Relaxed structures: In0.375Al0.0625Ga0.5625As/In0.25Ga0.75As0.5Sb0.5 on InP(001)

Each layer is strained to the substrate's lattice, and an alloy is one quasirandom cell.

A superlattice of the two layers (AlAs34Ga30In17Sb14), relaxed in r2SCAN:
96
Lattice="8.3226 0 0 0 8.3226 0 0 0 35.4691" pbc="T T T"
Ga 8.26 4.203 0.757
In 4.229 4.252 0.781
In 4.215 8.257 0.762
In 8.292 8.311 0.847
As 1.972 4.208 2.103
As 6.357 4.186 2.326
As 2.115 8.3 2.275
As 6.23 0 2.444
In 2.059 2.145 3.684
Ga 6.269 2.125 3.74
In 2.042 6.197 3.76
Ga 6.285 6.219 3.759
As 4.245 2.199 5.121
As 4.258 6.134 5.137
As 8.244 2.086 5.206
As 8.228 6.244 5.249
In 4.18 0.007 6.566
Ga 8.285 0.01 6.573
Ga 4.197 4.164 6.567
Ga 8.289 4.156 6.566
As 2.077 4.155 7.891
As 6.246 4.156 7.939
As 1.962 0.002 7.994
As 6.343 0.002 8.037
Al 2.038 2.109 9.301
Ga 6.279 2.112 9.309
Ga 2.036 6.206 9.296
Ga 6.275 6.206 9.308
As 4.167 2.066 10.552
As 4.165 6.247 10.57
As 8.308 2.191 10.699
As 8.305 6.13 10.707
In 4.219 0.004 12.141
In 8.277 0.002 12.146
In 4.19 4.147 12.103
Ga 8.279 4.155 12.174
As 2.001 4.134 13.51
As 2.088 0.015 13.601
As 6.301 4.152 13.666
As 6.249 -0.001 13.793
In 2.071 2.099 15.126
Ga 6.253 2.115 15.1
In 2.095 6.211 15.052
Ga 6.241 6.197 15.08
As 4.252 6.221 16.534
As 8.242 6.156 16.48
As 4.273 2.074 16.564
As 8.213 2.161 16.567
Ga 4.2 4.156 17.892
Ga 8.3 4.201 17.926
Ga 4.244 8.298 17.917
In 8.239 8.28 17.989
Sb 2.192 0.008 19.546
Sb 2.105 4.169 19.463
Sb 6.232 4.238 19.475
As 6.117 8.19 19.46
In 6.225 1.944 20.971
Ga 6.133 6.329 21.014
Ga 2.1 2.112 21.079
Ga 2.193 6.229 21.078
As 4.188 6.27 22.503
Sb 8.302 6.275 22.495
Sb 0.046 2.04 22.677
Sb 4.117 2.066 22.697
Ga 4.25 4.332 23.984
Ga 8.212 4.222 24.092
Ga 4.152 8.16 24.083
Ga 0.023 8.245 24.195
Sb 2.116 4.27 25.481
As 6.185 4.297 25.47
As 2.122 8.16 25.502
As 6.213 8.191 25.476
In 6.135 2.085 26.884
In 2.212 1.962 26.991
Ga 6.208 6.244 26.981
Ga 2.108 6.31 27.071
As 8.308 6.224 28.323
As 4.17 6.281 28.44
As 4.209 2.031 28.637
Sb 8.303 2.153 28.56
Ga 4.146 4.21 29.814
Ga 0.04 4.374 29.897
In 8.231 8.164 30.047
Ga 4.218 8.26 29.972
Sb 6.224 4.317 31.352
Sb 2.12 4.254 31.475
As 6.107 8.155 31.509
Sb 2.169 8.29 31.612
In 6.258 2.027 32.861
Ga 2.066 2.148 33.027
Ga 6.115 6.279 33.057
Ga 2.204 6.229 33.195
Sb 4.131 2.106 34.566
Sb 0.027 2.153 34.632
As 4.211 6.244 34.577
Sb 8.274 6.201 34.559
